Relaxed structures: amorphous SiO2/HfO2 with an oxide layer of 75% Yb and 25% B

Each slab has the added oxide between SiO2 below and HfO2 above. Learned potentials melted, quenched and relaxed it. DFT then relaxed only its middle, for up to 12 steps.

A slab (B2Hf24O108Si24Yb6), relaxed in r2SCAN:
164
Lattice="10.5 0 0 0 10.5 0 0 0 29" pbc="T T F"
O 3.771 7.743 5.212
O 9.585 5.311 5.316
O 9.465 2.635 5.439
O 9.933 0.17 5.49
O 1.26 6.575 5.489
O 5.697 9.625 5.493
O 1.648 9.165 5.59
O 7.476 1.032 5.853
Si 2.315 7.725 5.908
O 9.752 8.157 5.869
O 6.062 6.858 5.983
Si 5.131 8.196 5.999
Si 10.224 6.617 6.054
Si 9.016 1.282 6.206
O 4.958 1.707 6.189
Si 9.757 3.975 6.244
Si 0.182 9.459 6.206
Si 6.038 0.501 6.316
O 5.662 4.224 6.557
O 0.708 3.971 6.961
Si 4.71 3.021 7.127
O 3.136 3.356 7.155
Si 5.891 5.716 7.157
O 8.655 4.036 7.432
O 2.402 7.455 7.518
O 9.818 6.382 7.625
O 4.741 8.423 7.57
O 9.345 1.273 7.827
O 0.458 9.829 7.782
O 6.136 0.165 7.875
Si 1.774 3.389 8.026
O 4.539 5.926 8.049
O 7.151 5.95 8.146
Si 8.667 5.42 8.266
Si 3.788 7.325 8.325
O 1.317 1.88 8.457
Si 0.189 0.711 8.616
O 5.104 2.772 8.672
O 1.915 4.191 9.39
Si 6.047 0.089 9.49
O 8.902 5.249 9.86
O 3.708 7.608 9.916
O 4.556 10.069 9.912
O 10.491 0.352 10.165
Si 5.51 2.858 10.21
O 6.327 1.454 10.325
O 6.624 4.018 10.314
O 7.105 9.596 10.296
Si 7.649 5.071 10.872
Si 4.073 8.859 10.885
O 4.326 3.118 11.231
Yb 2.322 3.665 11.307
O 7.093 6.356 11.595
Si 0.275 0.895 11.657
O 1.577 1.749 11.888
O 9.529 1.982 11.912
O 2.938 9.238 11.935
Si 6.851 9.397 11.897
O 5.37 8.619 11.984
O 8.332 4.332 12.258
O 1.284 5.217 12.299
O 8.187 8.619 12.557
O 10.474 10.133 12.665
O 6.63 0.149 12.885
Si 8.804 2.959 12.882
O 10.266 7.406 13.145
Si 9.644 8.931 13.31
Yb 8.092 6.415 13.421
Si 0.706 6.03 13.513
Yb 3.9 9.707 13.719
O 9.882 5.17 14.21
O 8.275 2.537 14.262
O 1.665 6.275 14.739
Yb 7.054 0.868 14.82
O 9.286 9.197 14.87
O 7.054 7.032 14.992
O 2.979 0.672 15.06
O 0.579 3.453 15.315
B 10.373 4.577 15.436
O 3.199 8.492 15.351
O 5.432 9.887 15.383
O 3.465 3.32 15.885
Hf 1.814 2.108 16.123
O 5.953 2.125 16.05
O 0.278 0.749 16.238
Yb 6.698 8.43 16.356
Si 4.905 3.267 16.546
O 10.095 5.267 16.58
Yb 2.378 6.888 16.553
Hf 3.698 9.997 16.605
O 7.805 0.093 16.725
O 5.617 4.731 16.714
Hf 9.761 9.768 16.8
O 0.422 7.993 17.289
O 2.558 0.818 17.61
O 5.521 7.303 17.727
O 8.413 8.191 17.781
Si 5.985 5.765 17.922
O 2.971 8.524 17.933
O 4.793 2.603 18.067
O 7.907 2.793 18.127
O 1.31 2.912 18.088
O 3.512 5.666 18.117
O 7.658 5.683 18.136
Hf 9.616 6.417 18.073
Hf 6.629 1.296 18.169
O 5.151 10.099 18.175
O 1.261 6.196 18.794
O 0.088 10.038 18.832
B 2.703 5.942 19.224
Hf 1.444 1.037 19.251
Hf 1.245 8.409 19.329
O 7.584 0.105 19.412
O 5.815 4.985 19.405
O 9.583 4.885 19.541
Hf 4.402 8.739 19.483
Hf 7.724 3.997 19.568
Hf 4.318 3.602 19.715
Hf 0.841 3.955 19.689
Hf 8.023 8.796 19.701
O 2.606 9.899 19.926
O 9.809 7.649 19.995
O 10.323 2.213 20.112
O 6.245 2.461 20.111
O 2.702 4.826 20.14
O 2.99 7.239 20.07
O 6.288 7.938 20.122
O 2.835 2.237 20.177
O 1.089 3.508 21.747
O 4.595 3.507 21.741
O 8.093 3.508 21.744
O 1.094 8.758 21.757
O 4.596 8.759 21.757
O 8.098 8.762 21.758
O 1.093 0.981 21.944
O 4.594 0.979 21.944
O 1.095 6.233 21.945
O 4.595 6.233 21.94
O 8.094 6.235 21.945
O 8.094 0.98 21.951
Hf 2.844 2.097 22.227
Hf 6.344 2.095 22.229
Hf 9.843 2.098 22.233
Hf 2.845 7.35 22.238
Hf 6.345 7.35 22.237
Hf 9.845 7.351 22.239
Hf 1.094 4.761 23.331
Hf 4.594 4.76 23.326
Hf 8.092 4.76 23.329
Hf 1.094 10.015 23.34
Hf 4.593 10.014 23.34
Hf 8.094 10.012 23.344
O 2.845 3.468 23.696
O 6.343 3.466 23.698
O 9.84 3.468 23.704
O 2.844 8.72 23.711
O 6.345 8.718 23.713
O 9.847 8.72 23.714
O 2.844 0.664 23.762
O 6.34 0.661 23.765
O 9.845 0.663 23.765
O 2.846 5.908 23.759
O 6.342 5.907 23.758
O 9.844 5.908 23.759

A slab (B2Hf24O108Si24Yb6), relaxed in r2SCAN:
164
Lattice="10.5 0 0 0 10.5 0 0 0 29" pbc="T T F"
O 0.125 0.099 5.294
O 0.422 7.996 5.351
O 2.744 9.601 5.501
O 8.546 9.056 5.598
O 8.246 1.367 5.718
Si 1.164 9.407 5.76
O 7.656 3.997 5.902
O 8.871 6.288 5.861
Si 9.131 0.048 6
Si 9.46 7.758 6.081
O 6.388 6.367 6.438
O 4.395 0.877 6.45
O 4.925 8.612 6.516
Si 7.702 5.45 6.637
Si 7.792 2.586 6.708
Si 3.871 9.848 6.686
O 3.899 6.18 7.158
Si 5.206 7.167 7.199
O 3.931 3.467 7.262
O 6.352 2.299 7.362
O 1.158 9.436 7.371
Si 4.771 2.083 7.494
O 9.299 10.493 7.63
O 9.624 7.905 7.717
O 8.867 2.793 7.919
Si 3.706 4.853 8.094
O 7.91 5.144 8.242
Si 10.282 9.322 8.178
O 3.472 9.816 8.273
O 2.251 5.004 8.793
O 5.641 7.363 8.764
O 4.45 1.598 9.007
Si 8.786 3.986 9.03
O 4.822 4.927 9.273
O 10.27 4.475 9.383
Si 3.739 0.271 9.505
O 0.047 9.529 9.757
Si 1.253 4.605 10.042
Si 5.406 6.271 9.983
O 2.288 0.538 10.156
O 8.004 3.596 10.396
O 4.769 10.057 10.503
Si 1.277 9.912 10.721
O 1.673 3.314 10.886
O 4.299 6.979 10.928
O 6.549 5.69 10.976
O 2.126 8.563 10.987
O 1.192 5.855 11.129
Si 7.141 4.29 11.595
Si 3.353 7.891 11.805
O 6.003 3.169 12.02
O 0.809 0.122 12.105
Si 4.868 10.38 12.081
O 4.308 1.403 12.322
B 4.816 2.72 12.539
O 6.36 10.358 12.578
Si 1.312 6.015 12.747
O 4.051 9.081 12.664
O 7.552 7.88 12.848
O 8.814 10.191 12.823
Yb 1.82 2.699 12.863
O 8.054 4.609 12.914
O 2.669 7.004 13.011
Si 10.19 0.322 13.279
O 3.968 3.464 13.284
Si 7.458 9.408 13.274
O 0.218 6.988 13.431
O 1.464 4.626 13.524
O 10.183 1.905 13.661
Yb 8.684 6.613 13.986
Yb 1.993 8.572 14.628
O 0.279 10.11 14.614
O 3.147 10.259 14.678
Yb 8.242 3.367 14.783
O 7.173 9.458 14.862
O 2.217 2.207 15.063
O 6.163 3.5 15.44
Yb 3.912 3.743 15.446
O 7.941 5.409 15.611
O 4.692 5.814 15.56
Si 3.075 0.945 15.711
O 9.309 7.946 15.723
O 7.99 1.414 15.838
O 10.162 3.413 15.89
Yb 0.158 1.306 15.975
O 4.493 1.642 16.077
O 3.472 7.89 16.104
O 0.396 5.895 16.345
B 4.331 6.907 16.348
O 1.135 8.435 16.645
Hf 8.054 9.565 16.571
Hf 6.382 5.187 16.816
Si 10.407 7.394 16.757
O 2.01 0.519 16.911
Si 0.408 4.384 16.926
Hf 6.362 1.933 16.965
O 1.926 3.95 17.395
O 9.659 0.035 17.509
O 7.583 3.508 17.55
O 4.851 3.862 17.512
O 7.546 7.839 17.493
O 5.064 6.828 17.552
O 6.789 0.038 17.791
O 4.257 10.203 17.922
Hf 2.514 9.29 17.998
O 10.002 7.269 18.348
O 10.158 4.146 18.371
O 2.588 7.351 18.738
O 6.575 5.25 19.059
O 5.943 1.953 19.164
O 0.817 1.831 19.32
Hf 8.436 3.867 19.292
Hf 7.947 7.453 19.315
Hf 1.681 3.565 19.432
O 1.069 9.399 19.426
Hf 5.469 10.378 19.39
Hf 10.088 0.332 19.457
Hf 5.03 3.739 19.462
Hf 4.519 7.235 19.461
O 6.206 8.469 19.652
Hf 0.88 7.239 19.834
O 3.408 2.59 19.893
O 8.762 2.012 19.996
O 3.903 5.416 20.024
O 3.772 9.087 20.041
O 8.872 9.086 20.029
O 1.228 5.402 20.073
O 8.8 5.706 20.089
O 4.95 0.308 21.618
O 10.202 0.309 21.63
O 4.95 3.815 21.623
O 10.201 3.811 21.631
O 4.949 7.307 21.62
O 10.203 7.306 21.63
O 2.423 0.308 21.816
O 7.675 0.309 21.82
O 2.421 3.811 21.81
O 7.676 3.81 21.82
O 2.42 7.305 21.816
O 7.674 7.309 21.822
Hf 3.539 2.06 22.098
Hf 8.792 2.059 22.11
Hf 3.541 5.559 22.103
Hf 8.792 5.561 22.114
Hf 3.538 9.057 22.1
Hf 8.79 9.059 22.112
Hf 0.957 0.307 23.211
Hf 6.2 0.308 23.204
Hf 0.958 3.808 23.212
Hf 6.204 3.809 23.208
Hf 0.955 7.306 23.214
Hf 6.2 7.308 23.208
O 2.105 2.061 23.627
O 4.907 2.06 23.572
O 7.349 2.059 23.632
O 10.162 2.059 23.585
O 2.104 5.554 23.634
O 4.906 5.567 23.581
O 7.348 5.557 23.636
O 10.159 5.564 23.59
O 2.105 9.056 23.633
O 4.907 9.06 23.573
O 7.349 9.059 23.636
O 10.163 9.06 23.583

A slab (B2Hf24O108Si24Yb6), relaxed in r2SCAN:
164
Lattice="10.5 0 0 0 10.5 0 0 0 29" pbc="T T F"
O 7.008 1.477 5.34
O 7.602 4.289 5.373
O 7.91 9.407 5.426
O 3.692 1.853 5.541
O 3.615 4.779 5.641
O 8.846 6.849 5.599
O 2.352 7.379 5.716
O 5.194 10.15 5.745
O 0.074 8.82 5.949
O 2.514 9.981 6.043
Si 6.789 10.482 5.985
Si 7.038 2.917 6.11
Si 7.943 5.652 6.246
Si 9.007 8.393 6.152
Si 3.836 0.393 6.295
Si 3.943 3.288 6.295
Si 1.629 8.667 6.437
Si 2.973 6.073 6.464
O 6.534 6.389 6.558
O 5.534 3.272 6.651
O 1.665 5.462 7.215
O 8.116 2.613 7.276
O 2.869 3.189 7.525
O 4.109 6.675 7.47
O 8.678 5.124 7.61
O 6.96 10.434 7.606
O 8.649 8.45 7.75
O 0.127 3.354 7.829
O 3.984 0.674 7.9
Si 5.672 6.67 7.889
Si 1.584 4.051 7.993
Si 9.042 3.619 8.124
O 1.655 8.47 8.063
Si 7.398 9.168 8.526
O 6.181 8.06 8.585
O 5.913 5.393 8.857
Si 3.539 0.207 9.41
Si 1.423 8.569 9.625
O 9.069 3.346 9.726
O 1.647 4.466 9.673
O 2.562 1.366 9.874
O 1.14 7.054 10.049
O 2.82 9.322 9.997
O 7.865 9.534 9.998
O 5.005 0.11 10.111
O 0.113 9.339 10.143
Si 6.471 5.655 10.413
O 9.392 0.928 10.705
O 6.839 4.162 10.835
Si 1.368 5.672 10.795
O 7.544 6.765 10.833
Si 9.239 9.836 10.828
Si 9.584 2.478 10.995
O 5.226 6.146 11.399
O 6.493 1.718 11.463
Si 5.433 0.534 11.591
Yb 2.493 2.33 11.628
O 2.685 5.973 11.689
O 0.463 2.73 11.769
Si 7.028 3.115 12.017
O 4.01 3.744 12.01
O 0.246 5.414 11.951
Si 4.059 5.344 12.168
O 8.615 2.836 12.271
O 8.919 9.184 12.269
O 4.144 1.016 12.481
Yb 7.103 7.934 12.519
O 5.995 9.807 12.475
O 6.425 3.631 13.392
Si 0.002 5.717 13.568
O 2.156 2.111 13.822
O 4.296 5.476 13.781
O 5.02 8.013 13.813
O 10.237 7.233 13.887
O 0.411 0.61 13.989
O 9.269 4.742 14.025
B 1.783 0.799 14.105
Yb 10.245 2.721 14.054
Yb 4.431 3.053 14.164
Hf 4.62 10.004 14.206
O 6.82 6.282 14.263
O 1.272 4.99 14.415
Yb 9.842 9.243 14.372
O 2.671 10.303 14.393
Si 5.237 6.605 14.549
O 5.479 1.26 14.755
O 7.912 9.966 14.933
O 8.303 2.436 15.089
Hf 7.495 4.402 15.119
Hf 7.191 0.973 15.84
O 3.045 3.538 15.842
O 5.751 3.721 15.858
Si 1.64 4.372 15.927
O 4.787 6.533 16.059
O 5.093 9.69 16.148
O 0.317 3.406 16.195
O 0.101 9.329 16.273
O 8.267 4.606 16.925
O 1.872 5.41 17.172
Yb 4.476 3.008 17.397
O 8.559 0.893 17.531
O 7.992 8.419 17.6
O 3.246 1.168 17.728
O 6.005 1.468 17.715
Hf 3.934 6.601 17.774
O 3.055 8.475 17.767
Hf 9.575 9.569 17.813
Hf 4.437 10.061 17.934
Hf 9.52 3.613 18
O 3.967 4.73 18.432
O 10.489 7.675 18.737
O 0.835 2.913 18.782
O 5.43 7.265 18.773
O 10.322 5.277 18.894
O 0.691 10.222 18.985
B 9.766 6.542 19.063
Hf 7.351 1.067 19.211
Hf 2.045 4.604 19.207
O 5.95 9.94 19.224
Hf 1.951 1.296 19.275
Hf 7.06 8.184 19.265
Hf 1.784 8.481 19.315
O 8.422 2.804 19.523
O 2.63 6.581 19.622
O 8.557 6.675 19.701
O 3.123 2.921 19.803
O 8.445 9.946 19.772
O 3.136 10.037 19.783
O 7.153 1.239 21.388
O 1.903 1.256 21.389
O 1.904 4.75 21.382
O 7.153 4.74 21.383
O 7.153 8.242 21.386
O 1.903 8.258 21.385
O 4.432 1.247 21.581
O 9.682 1.249 21.584
O 4.432 4.747 21.578
O 9.682 4.747 21.584
O 4.432 8.25 21.58
O 9.68 8.252 21.585
Hf 3.317 2.998 21.867
Hf 8.568 2.996 21.869
Hf 3.32 6.499 21.863
Hf 8.57 6.496 21.869
Hf 3.316 9.999 21.871
Hf 8.566 9.999 21.872
Hf 5.902 1.242 22.972
Hf 0.653 1.252 22.975
Hf 0.658 4.749 22.97
Hf 5.905 4.742 22.968
Hf 5.903 8.243 22.971
Hf 0.655 8.252 22.972
O 1.951 3.005 23.344
O 7.197 2.991 23.341
O 1.953 6.502 23.336
O 7.202 6.486 23.341
O 1.948 10.003 23.346
O 7.197 9.988 23.346
O 4.756 2.995 23.395
O 10.007 3.001 23.4
O 4.76 6.496 23.392
O 10.013 6.501 23.395
O 4.755 9.995 23.399
O 10.005 10.004 23.401

A slab (B2Hf24O108Si24Yb6), relaxed in r2SCAN:
164
Lattice="10.5 0 0 0 10.5 0 0 0 29" pbc="T T F"
O 9.705 2.914 5.232
O 0.666 5.363 5.15
O 2.442 7.147 5.52
O 4.953 0.424 5.591
O 10.183 0.298 5.659
O 7.594 1.298 5.67
O 0.193 8.203 5.756
O 2.316 9.972 5.757
Si 9.18 1.547 6.009
Si 10.303 4.247 5.966
O 4.221 5.457 5.998
Si 0.956 6.766 5.973
O 5.508 2.968 6.126
O 4.506 8.368 6.219
Si 0.749 9.684 6.222
Si 6.073 1.426 6.273
O 6.653 5.391 6.264
Si 3.874 9.891 6.293
O 9.153 5.271 6.424
Si 3.725 6.947 6.456
Si 5.353 4.503 6.643
O 0.578 3.699 7.287
Si 7.882 5.614 7.269
O 9.308 1.839 7.607
O 0.909 6.389 7.573
O 6.154 0.969 7.838
O 7.91 7.113 7.92
O 0.769 9.697 7.856
O 3.804 10.355 7.858
O 3.369 6.848 8.052
O 5.13 4.514 8.264
Si 10.492 2.656 8.382
O 7.689 4.542 8.49
Si 4.909 0.551 8.807
O 1.204 1.643 8.76
Si 2.011 6.292 8.758
Si 0.951 0.1 9.162
O 4.331 1.924 9.439
Si 6.335 4.559 9.373
O 2.196 4.859 9.455
Si 7.539 7.146 9.535
O 10.02 3.377 9.712
O 6.841 8.53 9.892
O 6.434 6.034 10.037
O 1.798 7.372 9.954
O 5.057 10.144 10.084
O 8.89 6.975 10.347
O 6.361 3.328 10.369
O 0.672 10.12 10.62
O 4.327 7.75 10.655
Si 4.979 2.565 10.822
Si 5.547 8.823 10.83
Si 2.566 4.435 10.988
O 4.026 3.854 11.104
Si 2.846 7.517 11.219
Si 10.321 3.636 11.326
O 1.448 3.44 11.514
O 10.155 5.226 11.636
O 2.684 5.923 11.832
Si 9.389 6.637 11.863
O 5.233 1.543 11.957
O 2.275 8.72 12.102
O 9.54 2.57 12.151
O 10.337 7.932 12.159
Si 0.743 9.268 12.204
O 5.932 8.989 12.37
O 8.25 6.472 12.998
B 3.525 5.845 13.14
O 4.127 7.005 13.3
O 0.412 10.178 13.478
Yb 5.476 0.304 13.585
O 3.518 4.671 13.709
Yb 6.23 7.191 13.773
O 3.442 0.469 13.971
O 7.36 1.161 14.147
Yb 9.456 1.872 14.127
O 5.62 2.771 14.621
O 10.228 4.051 14.598
B 6.911 2.379 14.69
O 6.31 5.32 14.693
Yb 8.443 5.128 14.882
O 7.111 8.462 15.126
O 7.955 3.113 15.182
Si 3.665 1.128 15.445
O 0.468 1.444 15.505
Hf 4.565 4.376 15.468
Hf 0.924 9.946 15.519
O 3.292 2.704 15.678
O 2.052 8.264 15.678
O 9.593 9.276 15.682
O 5.148 0.588 15.899
Yb 1.252 3.455 15.865
O 2.537 5.212 16.082
Si 8.318 8.442 16.186
O 2.589 0.371 16.432
O 4.862 6.316 16.496
O 8.814 6.838 16.453
Hf 2.811 6.907 16.919
O 4.622 3.952 17.641
O 7.68 9.117 17.569
O 0.253 4.166 17.663
Yb 5.963 0.259 17.8
O 4.146 9.208 17.94
O 0.868 9.736 17.872
O 7.704 4.895 17.997
Hf 9.661 5.804 18.146
Hf 5.718 5.61 18.192
O 1.008 6.924 18.155
Hf 2.663 0.165 18.384
O 6.944 1.963 18.377
O 3.808 6.545 18.807
O 4.364 1.233 18.89
O 2.025 2.022 18.858
O 6.268 7.186 19.328
Hf 3.997 3.152 19.381
Hf 7.828 3.257 19.405
O 9.281 7.305 19.359
Hf 0.511 8.53 19.384
O 9.473 2.166 19.516
Hf 0.575 3.242 19.49
Hf 7.778 8.608 19.541
Hf 4.47 8.212 19.582
O 5.814 4.279 19.913
O 9.537 4.708 19.928
O 6.03 9.678 19.924
O 2.439 4.285 20.008
O 2.453 9.333 19.959
O 9.436 9.693 19.993
O 0.689 3.209 21.609
O 4.192 3.207 21.604
O 7.691 3.211 21.604
O 0.698 8.46 21.591
O 4.192 8.458 21.602
O 7.691 8.46 21.595
O 0.695 0.489 21.788
O 4.196 0.485 21.801
O 7.693 0.488 21.795
O 0.697 5.734 21.793
O 4.195 5.734 21.794
O 7.695 5.738 21.792
Hf 2.445 4.619 22.088
Hf 5.945 4.621 22.083
Hf 9.444 4.623 22.088
Hf 2.444 9.871 22.08
Hf 5.945 9.872 22.085
Hf 9.444 9.875 22.074
Hf 0.694 1.954 23.189
Hf 4.195 1.957 23.19
Hf 7.695 1.959 23.188
Hf 0.697 7.211 23.177
Hf 4.196 7.205 23.184
Hf 7.696 7.21 23.18
O 9.446 8.506 23.545
O 2.441 0.809 23.608
O 5.947 0.809 23.616
O 9.447 0.811 23.605
O 2.444 3.251 23.564
O 5.942 3.252 23.559
O 9.438 3.255 23.566
O 2.447 6.061 23.609
O 5.946 6.059 23.608
O 9.446 6.066 23.607
O 2.439 8.503 23.555
O 5.948 8.5 23.557

A slab (B2Hf24O108Si24Yb6), relaxed in r2SCAN:
164
Lattice="10.5 0 0 0 10.5 0 0 0 29" pbc="T T F"
O 9.567 7.525 5.128
O 6.724 8.22 5.106
O 1.742 6.793 5.583
O 4.538 7.1 5.627
Si 8.147 7.855 5.896
Si 5.357 8.448 6.045
Si 0.199 6.823 6.106
O 7.968 3.675 6.276
O 10.166 5.298 6.355
Si 3.17 6.574 6.355
O 4.016 9.436 6.386
O 6.979 1.038 6.568
O 5.403 3.307 6.556
O 3.407 5.007 6.607
O 7.877 6.436 6.74
O 8.493 9.266 6.677
Si 6.842 2.643 6.904
Si 8.683 5.002 6.962
O 6.141 8.973 7.402
Si 7.304 10.127 7.389
Si 4.506 4.257 7.523
O 0.11 7.643 7.508
O 3.148 7.397 7.76
Si 3.329 9.028 7.835
O 1.824 9.548 8.085
O 5.345 5.358 8.436
O 6.963 2.756 8.514
O 3.683 3.305 8.534
O 8.854 4.557 8.535
Si 0.592 8.653 8.671
O 7.638 0.006 8.916
O 9.391 1.949 9.161
Si 8.36 3.173 9.237
O 4.172 9.455 9.151
O 10.077 9.801 9.155
Si 9.038 0.406 9.668
O 1.911 5.236 9.784
Si 3.04 4.018 9.916
O 0.928 7.698 9.931
Si 5.449 5.7 10.018
O 4.913 7.177 10.229
O 7.006 5.745 10.533
Si 4.612 8.709 10.512
O 2.213 2.878 10.644
Si 0.944 6.246 10.649
O 4.383 4.64 10.686
O 8.253 3.555 10.821
O 9.845 5.783 10.824
O 5.921 9.47 11.065
Si 8.389 5.171 11.207
O 8.932 0.407 11.293
O 3.047 0.738 11.704
O 3.495 8.737 11.693
O 6.436 1.436 11.946
Si 2.103 2.024 12.01
O 0.603 1.414 12.14
O 1.588 6.462 12.113
Si 6.172 10.432 12.33
Si 9.758 0.758 12.685
Si 3.329 10.006 12.684
O 8.161 5.04 12.794
Yb 7.304 2.887 13.073
O 2.548 2.869 13.252
O 7.241 9.677 13.3
O 4.838 10.315 13.34
O 9.935 9.861 13.499
O 9.026 1.802 13.721
Si 1.575 6.433 13.73
O 2.415 9.897 13.956
O 5.797 4.183 14.246
O 1.055 5.07 14.292
O 0.544 7.638 14.259
O 5.989 7.485 14.374
O 2.926 7.026 14.481
Si 7.009 8.731 14.59
Si 9.904 8.715 14.607
Yb 7.426 5.702 14.658
O 8.471 7.913 14.701
O 6.351 1.96 14.828
B 5.4 3.004 14.884
Yb 2.116 3.508 15.152
O 4.214 2.606 15.435
Yb 4.801 0.501 15.543
O 0.983 1.538 15.513
Yb 2.101 8.757 15.631
O 8.003 4.038 15.829
Hf 4.558 6.733 15.825
O 6.775 9.65 15.892
Yb 9.296 2.295 16.027
O 3.522 4.987 16.106
O 10.377 9.24 16.077
O 4.132 8.686 16.3
B 1.59 0.955 16.547
O 6.421 6.107 16.503
O 2.807 0.313 16.556
O 0.223 3.683 16.573
O 5.246 0.442 17.635
O 8.812 0.623 17.675
Hf 7.25 4.673 17.655
O 0.928 0.864 17.779
O 4.234 6.644 17.828
O 1.816 8.734 17.947
O 9.043 5.73 17.974
Hf 6.992 10.037 18.019
Hf 3.604 4.662 18.068
O 1.646 5.771 18.075
Hf 10.334 9.572 18.175
O 8.429 3.141 18.262
O 5.477 4.108 18.306
O 8.48 8.586 18.334
Hf 3.792 9.627 18.337
Hf 0.155 4.432 18.351
O 2.299 3.19 18.456
O 5.71 8.71 18.793
Hf 1.641 1.689 19.538
Hf 8.831 1.683 19.531
Hf 8.891 6.976 19.521
Hf 1.81 7.163 19.501
Hf 5.122 6.987 19.575
O 0.056 8.191 19.64
O 0.01 2.932 19.737
O 7.003 6.057 19.75
O 3.194 0.43 19.771
O 10.413 0.348 19.93
O 7.256 0.44 19.85
O 3.489 8.246 19.858
O 3.5 5.635 19.999
O 10.494 5.733 20.058
O 1.725 1.632 21.63
O 5.236 1.633 21.627
O 8.73 1.639 21.627
O 1.733 6.882 21.622
O 5.228 6.884 21.624
O 8.729 6.887 21.622
O 1.73 4.352 21.818
O 5.229 4.354 21.814
O 8.729 4.359 21.822
O 1.728 9.604 21.819
O 5.229 9.606 21.823
O 8.728 9.61 21.818
Hf 3.478 0.219 22.11
Hf 6.979 0.225 22.112
Hf 10.478 0.224 22.111
Hf 3.48 5.47 22.105
Hf 6.979 5.473 22.104
Hf 10.481 5.471 22.105
Hf 1.729 2.885 23.213
Hf 5.23 2.887 23.209
Hf 8.729 2.886 23.213
Hf 1.728 8.132 23.208
Hf 5.228 8.133 23.211
Hf 8.728 8.137 23.206
O 3.481 1.59 23.579
O 6.983 1.592 23.587
O 10.476 1.591 23.588
O 3.48 4.032 23.635
O 6.977 4.035 23.634
O 10.48 4.034 23.636
O 3.479 6.838 23.58
O 6.978 6.841 23.579
O 10.481 6.84 23.576
O 3.476 9.28 23.638
O 6.979 9.283 23.637
O 10.477 9.282 23.635

A slab (B2Hf24O108Si24Yb6), relaxed in r2SCAN:
164
Lattice="10.5 0 0 0 10.5 0 0 0 29" pbc="T T F"
O 8.241 4.316 5.172
O 5.349 4.508 5.304
O 0.232 5.026 5.291
O 10.277 2.437 5.693
O 2.716 5.594 5.705
O 0.695 7.567 5.761
Si 9.689 3.949 5.877
O 0.072 10.287 5.94
Si 6.854 4.629 5.986
O 8.18 1.117 6.134
Si 1.188 6.043 6.109
O 2.595 9.152 6.12
Si 3.985 4.705 6.23
O 5.634 1.477 6.353
Si 0.996 9.025 6.428
Si 9.772 1.103 6.492
O 3.477 3.138 6.468
O 6.851 6.189 6.496
O 5.046 8.304 6.933
Si 7.044 1.832 7.048
O 6.988 3.467 7.138
Si 4.295 1.884 7.166
Si 3.743 9.258 7.269
Si 5.669 6.847 7.436
O 3.729 0.395 7.483
O 9.613 4.097 7.505
O 4.532 5.652 7.48
O 0.929 5.877 7.72
O 0.747 9.041 8.039
O 9.845 1.242 8.143
O 7.288 1.22 8.544
Si 10.188 5.199 8.543
O 4.702 2.615 8.55
O 3.22 8.6 8.663
O 8.946 6.193 8.827
O 6.398 7.083 8.861
Si 1.8 9.122 9.25
Si 8.75 1.411 9.342
O 1.862 0.2 9.531
Si 7.657 6.569 9.744
O 0.224 4.783 9.99
Si 4.355 2.812 10.122
O 8.929 2.87 10.082
O 3.49 4.175 10.296
O 1.008 2.451 10.478
O 9.165 0.433 10.597
O 8.265 7.8 10.601
O 1.518 8.382 10.64
O 7.087 5.374 10.668
Si 1.905 1.17 10.782
O 5.787 3.001 10.824
Si 10.292 3.45 10.764
O 3.458 1.657 10.918
O 3.286 6.621 11.212
Si 3.479 5.093 11.634
Si 6.343 4.303 11.659
Si 2.546 7.911 11.815
B 8.398 8.324 11.832
Si 9.917 0.05 12.018
O 1.075 0.416 12.021
O 3.69 9.027 12.172
O 9.56 8.981 12.194
O 4.958 4.948 12.319
O 10.187 3.742 12.362
O 2.234 4.65 12.58
O 7.362 3.789 12.727
O 7.353 8.207 12.697
O 1.776 7.641 13.176
O 9.385 0.768 13.367
Si 0.899 4.28 13.431
B 4.23 9.342 13.386
O 4.006 0.036 13.973
Yb 8.557 2.751 13.969
O 5.089 8.422 14.084
Si 6.759 8.306 14.186
O 1.153 2.957 14.287
O 0.199 5.476 14.262
Yb 2.303 1.276 14.665
O 7.245 9.652 14.947
O 7.023 6.952 15.011
Hf 1.385 7.127 15.018
O 6.617 2.133 15.064
O 10.05 8.053 15.251
O 2.851 5.688 15.444
Yb 9.371 10.107 15.406
O 8.256 4.266 15.455
Yb 5.518 0.48 15.626
Yb 8.986 6.219 15.816
O 2.373 8.553 15.948
O 0.933 0.435 15.966
Yb 5.015 6.484 16.024
O 8.988 1.685 16.056
O 3.691 1.679 16.161
Hf 7.294 3.059 16.674
O 0.564 6.122 16.946
O 5.928 4.781 16.996
O 1.492 3.068 17.342
Hf 2.278 4.947 17.268
O 5.998 7.67 17.514
Hf 1.762 9.616 17.491
O 6.275 0.637 17.555
Hf 10.385 1.833 17.568
O 3.72 6.382 17.666
O 9.787 10.157 17.659
O 9.055 3.429 17.826
O 3.671 10.188 17.82
O 8.749 6.938 17.892
Hf 3.217 1.866 18.118
O 3.932 3.751 18.101
O 1.493 0.882 18.562
Si 5.44 4.447 18.619
O 6.472 3.082 18.71
O 1.663 8.118 18.825
Hf 0.063 6.706 18.924
Hf 7.121 7.286 18.965
Hf 5.285 10.223 19.032
O 1.75 5.563 19.173
O 6.945 5.31 19.316
O 7.157 9.307 19.398
Hf 8.915 10.144 19.448
Hf 3.29 6.92 19.482
O 9.387 1.641 19.636
Hf 8.259 3.738 19.583
O 4.483 1.387 19.729
O 9.668 5.146 19.916
O 4.617 5.293 19.852
O 4.627 8.433 19.887
O 9.795 8.455 19.918
O 3.221 3.339 21.552
O 8.471 3.333 21.553
O 3.22 6.834 21.552
O 8.47 6.837 21.552
O 3.219 10.333 21.551
O 8.469 10.336 21.553
O 0.501 3.334 21.748
O 5.749 3.334 21.75
O 0.498 6.83 21.749
O 5.749 6.836 21.747
O 0.496 10.333 21.749
O 5.75 10.335 21.749
Hf 4.637 1.584 22.033
Hf 9.886 1.585 22.035
Hf 4.635 5.085 22.035
Hf 9.885 5.082 22.035
Hf 4.635 8.586 22.034
Hf 9.884 8.582 22.034
Hf 1.973 3.334 23.138
Hf 7.223 3.334 23.139
Hf 1.972 6.831 23.138
Hf 7.221 6.835 23.137
Hf 1.971 10.332 23.136
Hf 7.223 10.334 23.14
O 3.269 1.586 23.504
O 8.52 1.587 23.51
O 3.269 5.087 23.511
O 8.517 5.085 23.507
O 3.27 8.584 23.509
O 8.52 8.585 23.511
O 0.828 1.584 23.561
O 6.077 1.584 23.564
O 0.826 5.082 23.565
O 6.076 5.086 23.562
O 0.828 8.582 23.559
O 6.078 8.587 23.561
